Relaxed structures: I41/amd MoB(001) on Fm-3m CaO(100)

5 cells of MoB(001) on 4 of CaO(100), with [120] along [011]; the film is strained by −2.7% and −2.7% in the plane and +2.5% along its normal. The learned potential PET-MAD placed the film on the substrate, for up to three pairs of terminations. DFT then relaxed up to 6 Å on each side of the interface, with the rest of the substrate held and the rest of the film rigid, and the same atoms of each slab alone.

The interface (30 B, 32 Ca, 30 Mo and 32 O atoms), relaxed in r2SCAN+rVV10:
124
Lattice="6.7783 0 0 0 6.7783 0 0 0 44.8" pbc="T T F"
Ca 1.696 1.692 6.961
Ca 5.085 1.692 6.961
O -0.001 3.386 6.992
O 3.389 3.386 6.992
Ca 1.696 5.081 6.961
Ca 5.085 5.081 6.961
O -0.001 6.775 6.992
O 3.389 6.775 6.992
O 1.694 1.694 9.336
O 5.083 1.694 9.336
Ca 0.001 3.388 9.326
Ca 3.39 3.388 9.326
O 1.694 5.084 9.336
O 5.083 5.084 9.336
Ca 0.001 6.777 9.326
Ca 3.39 6.777 9.326
O 0 0 11.718
O 3.389 0 11.718
Ca 1.695 1.695 11.718
Ca 5.084 1.695 11.718
O 0 3.389 11.718
O 3.389 3.389 11.718
Ca 1.695 5.084 11.718
Ca 5.084 5.084 11.718
Ca 0 0 14.115
Ca 3.389 0 14.115
O 1.695 1.695 14.115
O 5.084 1.695 14.115
Ca 0 3.389 14.115
Ca 3.389 3.389 14.115
O 1.695 5.084 14.115
O 5.084 5.084 14.115
O 0 0 16.511
O 3.389 0 16.511
Ca 1.695 1.695 16.511
Ca 5.084 1.695 16.511
O 0 3.389 16.511
O 3.389 3.389 16.511
Ca 1.695 5.084 16.511
Ca 5.084 5.084 16.511
Ca 0 0 18.908
Ca 3.389 0 18.908
O 1.695 1.695 18.908
O 5.084 1.695 18.908
Ca 0 3.389 18.908
Ca 3.389 3.389 18.908
O 1.695 5.084 18.908
O 5.084 5.084 18.908
Ca 5.085 1.694 21.246
O 3.42 0.024 21.314
O 6.756 0.028 21.314
Ca 1.696 1.694 21.306
O 3.414 3.359 21.314
O 6.751 3.364 21.313
Ca 1.696 5.082 21.276
Ca 5.085 5.083 21.306
O 1.697 5.082 23.518
O 1.698 1.695 23.56
O 5.085 5.081 23.558
Ca 3.314 3.406 23.743
Ca 0.022 3.465 23.74
Ca 3.373 6.699 23.741
Ca 0.081 6.758 23.74
O 5.092 1.689 24.198
Mo 5.097 1.685 26.216
B 1.71 5.073 26.422
B 0.364 1.006 26.517
B 3.054 2.361 26.518
B 5.775 3.733 26.508
B 4.423 6.415 26.508
Mo 2.404 0.329 26.96
Mo 1.016 3.038 26.958
Mo 3.738 4.38 26.968
Mo 6.46 5.767 26.968
Mo 0.329 1.017 28.819
Mo 3.092 2.35 28.819
Mo 5.78 3.685 28.811
Mo 1.71 5.072 28.798
Mo 4.419 6.46 28.812
B 2.366 0.334 29.509
B 1.055 3.033 29.509
B 3.757 4.412 29.498
B 6.443 5.733 29.498
B 5.1 1.683 29.578
B 1.711 1.683 30.549
B 0.355 4.391 30.546
B 3.066 5.754 30.546
B 5.774 0.32 30.566
B 4.426 3.046 30.566
Mo 3.734 1.007 31.308
Mo 6.466 2.359 31.308
Mo 2.396 3.724 31.297
Mo 5.1 5.072 31.298
Mo 1.025 6.42 31.297
Mo 5.778 0.327 33.107
Mo 1.711 1.683 33.107
Mo 4.422 3.039 33.107
Mo 0.355 4.394 33.107
Mo 3.067 5.75 33.107
B 3.743 1.004 33.839
B 6.454 2.36 33.839
B 2.387 3.716 33.839
B 5.099 5.071 33.839
B 1.032 6.427 33.839
B 2.389 0.327 34.89
B 5.1 1.682 34.89
B 1.033 3.038 34.89
B 3.744 4.394 34.89
B 6.456 5.749 34.89
Mo 0.356 1.005 35.576
Mo 3.068 2.361 35.576
Mo 5.779 3.716 35.576
Mo 1.712 5.072 35.576
Mo 4.423 6.428 35.576
Mo 2.392 0.333 37.516
Mo 5.103 1.688 37.516
Mo 1.036 3.044 37.516
Mo 3.747 4.4 37.516
Mo 6.459 5.755 37.516
B 0.358 1.012 37.851
B 3.069 2.367 37.851
B 5.781 3.723 37.851
B 1.714 5.079 37.851
B 4.425 6.434 37.851

The strained slab of I41/amd MoB(001) alone (30 B and 30 Mo atoms), relaxed in r2SCAN+rVV10:
60
Lattice="6.7783 0 0 0 6.7783 0 0 0 25.6" pbc="T T F"
B 0.361 1 7.095
B 3.072 2.356 7.095
B 5.783 3.712 7.095
B 1.716 5.067 7.095
B 4.428 6.423 7.095
Mo 2.394 0.323 7.535
Mo 5.105 1.678 7.535
Mo 1.038 3.034 7.535
Mo 3.75 4.39 7.535
Mo 6.461 5.745 7.535
Mo 0.36 1.001 9.404
Mo 3.072 2.356 9.404
Mo 5.783 3.712 9.404
Mo 1.716 5.068 9.404
Mo 4.427 6.423 9.404
B 2.394 0.323 10.116
B 5.105 1.679 10.116
B 1.038 3.034 10.116
B 3.75 4.39 10.116
B 6.461 5.745 10.116
B 5.783 0.323 11.156
B 1.716 1.679 11.156
B 4.428 3.034 11.156
B 0.36 4.39 11.156
B 3.072 5.745 11.156
Mo 3.75 1.001 11.89
Mo 6.461 2.356 11.89
Mo 2.394 3.712 11.89
Mo 5.105 5.068 11.89
Mo 1.038 6.423 11.89
Mo 5.783 0.323 13.707
Mo 1.716 1.678 13.707
Mo 4.428 3.034 13.707
Mo 0.361 4.39 13.707
Mo 3.072 5.745 13.707
B 3.749 1 14.438
B 6.46 2.355 14.438
B 2.393 3.711 14.438
B 5.104 5.067 14.438
B 1.037 6.422 14.438
B 2.394 0.322 15.489
B 5.105 1.677 15.489
B 1.038 3.033 15.489
B 3.75 4.389 15.489
B 6.461 5.745 15.489
Mo 0.362 1 16.176
Mo 3.073 2.356 16.176
Mo 5.785 3.712 16.176
Mo 1.718 5.067 16.176
Mo 4.429 6.423 16.176
Mo 2.397 0.328 18.116
Mo 5.109 1.684 18.116
Mo 1.042 3.039 18.116
Mo 3.753 4.395 18.116
Mo 6.464 5.751 18.116
B 0.363 1.007 18.451
B 3.075 2.363 18.451
B 5.786 3.718 18.451
B 1.719 5.074 18.451
B 4.43 6.43 18.451
